Relaxed structures: R-3m BaNiF6(11-20) on R-3m SrNiF6(11-20)

1 cell of BaNiF6(11-20) on 1 of SrNiF6(11-20), with [1-10-1] along [1-10-1]; the film is strained by −2.8% and −4.5% in the plane and +3.0% along its normal. The learned potential PET-MAD placed the film on the substrate, for up to three pairs of terminations. DFT then relaxed up to 6 Å on each side of the interface, with the rest of the substrate held and the rest of the film rigid, and the same atoms of each slab alone.

The interface (5 Ba, 66 F, 11 Ni and 6 Sr atoms), relaxed in r2SCAN+rVV10:
88
Lattice="4.623 0 0 -1.4806 5.8058 0 0 0 53.76" pbc="T T F"
F 3.387 0.705 7.402
F -0.277 5.128 7.419
Ni 2.309 0.008 8.605
F 1.494 1.595 8.601
F 1.644 4.227 8.575
Sr 3.879 2.912 8.809
F 3.421 0.639 9.871
F -0.257 5.171 9.886
F 0.445 2.3 11.025
F 2.68 3.526 11.016
Sr 4.617 0.003 12.214
F 2.317 1.299 12.239
Ni 1.569 2.907 12.255
F 0.824 4.515 12.252
F 0.437 2.296 13.476
F 2.705 3.51 13.476
F 3.446 0.607 14.542
F -0.303 5.199 14.542
Ni 2.312 0 15.769
F 1.576 1.619 15.769
Sr -0.74 2.903 15.769
F 1.566 4.187 15.769
F 3.446 0.607 16.997
F -0.303 5.199 16.997
F 0.437 2.296 18.063
F 2.705 3.51 18.063
Sr 0 0 19.29
F 2.307 1.284 19.29
Ni 1.571 2.903 19.29
F 0.836 4.521 19.29
F 0.437 2.296 20.518
F 2.705 3.51 20.518
F 3.446 0.607 21.584
F -0.303 5.199 21.584
F 1.581 4.154 22.721
Sr -0.73 2.874 22.823
Ni 0.858 5.764 22.808
F 1.597 1.569 22.902
F 3.522 0.515 24.003
F -0.217 5.115 24.064
F 2.52 3.575 25.043
F 0.281 2.341 25.234
F 2.289 1.274 26.145
Ni 1.555 2.873 26.35
Sr 3.124 5.776 26.367
F 0.809 4.474 26.565
F 2.835 3.409 27.447
F 0.608 2.158 27.669
F 3.178 0.632 28.594
F -0.527 5.319 28.858
F 1.521 4.181 29.694
Ba 3.837 2.861 29.985
Ni 0.788 5.763 29.959
F 1.536 1.535 30.241
F 3.576 0.4 31.067
F -0.109 5.089 31.328
F 2.499 3.468 32.415
F 0.282 2.331 32.499
F 2.232 1.27 33.603
Ni 1.457 2.852 33.71
Ba 3.042 5.742 33.695
F 0.7 4.434 33.815
F 0.382 2.237 34.964
F 2.6 3.374 34.963
F 3.341 0.471 36.171
F -0.357 5.138 36.17
F 1.464 1.49 37.431
Ba 3.803 2.806 37.433
F 1.52 4.121 37.433
Ni 0.751 5.708 37.433
F 3.341 0.472 38.694
F -0.358 5.14 38.695
F 0.383 2.236 39.902
F 2.601 3.374 39.902
F 0.694 4.448 41.035
Ni 1.449 2.863 41.157
Ba 3.034 5.751 41.21
F 2.225 1.282 41.296
F 0.258 2.353 42.365
F 2.472 3.488 42.471
F -0.07 5.076 43.55
F 3.589 0.41 43.851
F 1.499 1.541 44.664
Ba 3.806 2.889 44.825
Ni 0.779 5.775 44.968
F 1.521 4.19 45.295
F -0.537 5.298 46.027
F 3.112 0.72 46.316

The slab of R-3m SrNiF6(11-20) alone (36 F, 6 Ni and 6 Sr atoms), relaxed in r2SCAN+rVV10:
48
Lattice="4.623 0 0 -1.4806 5.8058 0 0 0 33.6" pbc="T T F"
F 3.387 0.705 6.664
F -0.277 5.128 6.681
F 1.644 4.227 7.838
Ni 2.309 0.008 7.868
F 1.494 1.595 7.864
Sr 3.879 2.912 8.072
F 3.421 0.639 9.133
F -0.257 5.171 9.149
F 0.445 2.3 10.287
F 2.68 3.526 10.279
Sr 4.617 0.003 11.476
F 2.317 1.299 11.502
Ni 1.569 2.907 11.518
F 0.824 4.515 11.515
F 0.437 2.296 12.739
F 2.705 3.51 12.739
F 3.446 0.607 13.805
F -0.303 5.199 13.805
Ni 2.312 0 15.032
F 1.576 1.619 15.032
Sr -0.74 2.903 15.032
F 1.566 4.187 15.032
F 3.446 0.607 16.259
F -0.303 5.199 16.259
F 0.437 2.296 17.326
F 2.705 3.51 17.326
Sr 0 0 18.553
F 2.307 1.284 18.553
Ni 1.571 2.903 18.553
F 0.836 4.521 18.553
F 0.437 2.296 19.78
F 2.705 3.51 19.78
F 3.446 0.607 20.847
F -0.303 5.199 20.847
F 1.577 1.599 22.084
Sr 3.884 2.896 22.126
F 1.573 4.187 22.051
Ni 0.837 5.796 22.063
F 3.447 0.589 23.289
F -0.275 5.179 23.299
F 0.442 2.26 24.432
F 2.638 3.556 24.408
Sr 3.142 5.796 25.504
F 2.383 1.308 25.664
Ni 1.563 2.894 25.684
F 0.743 4.48 25.727
F 0.501 2.18 26.889
F 2.669 3.579 26.865

The strained slab of R-3m BaNiF6(11-20) alone (5 Ba, 30 F and 5 Ni atoms), relaxed in r2SCAN+rVV10:
40
Lattice="4.623 0 0 -1.4806 5.8058 0 0 0 32" pbc="T T F"
F 3.117 0.701 7.155
F -0.53 5.281 7.431
F 1.526 4.18 8.188
Ni 0.777 5.762 8.497
Ba 3.811 2.87 8.613
F 1.496 1.526 8.79
F 3.571 0.414 9.616
F -0.086 5.06 9.894
F 2.49 3.465 10.966
F 0.273 2.33 11.059
F 2.227 1.267 12.148
Ba 3.037 5.736 12.224
Ni 1.453 2.849 12.268
F 0.698 4.429 12.386
F 0.381 2.228 13.517
F 2.599 3.365 13.516
F 3.34 0.461 14.724
F -0.358 5.129 14.723
F 1.462 1.481 15.985
Ba 3.802 2.796 15.986
F 1.518 4.111 15.986
Ni 0.75 5.699 15.986
F 3.34 0.462 17.248
F -0.359 5.13 17.248
F 0.382 2.226 18.455
F 2.6 3.364 18.456
F 0.693 4.438 19.589
Ni 1.448 2.854 19.71
F 2.224 1.272 19.849
Ba 3.033 5.741 19.764
F 0.257 2.343 20.919
F 2.471 3.479 21.025
F -0.071 5.066 22.103
F 3.588 0.4 22.404
F 1.498 1.531 23.217
Ba 3.804 2.88 23.378
Ni 0.778 5.766 23.521
F 1.52 4.18 23.848
F -0.538 5.288 24.58
F 3.111 0.711 24.869
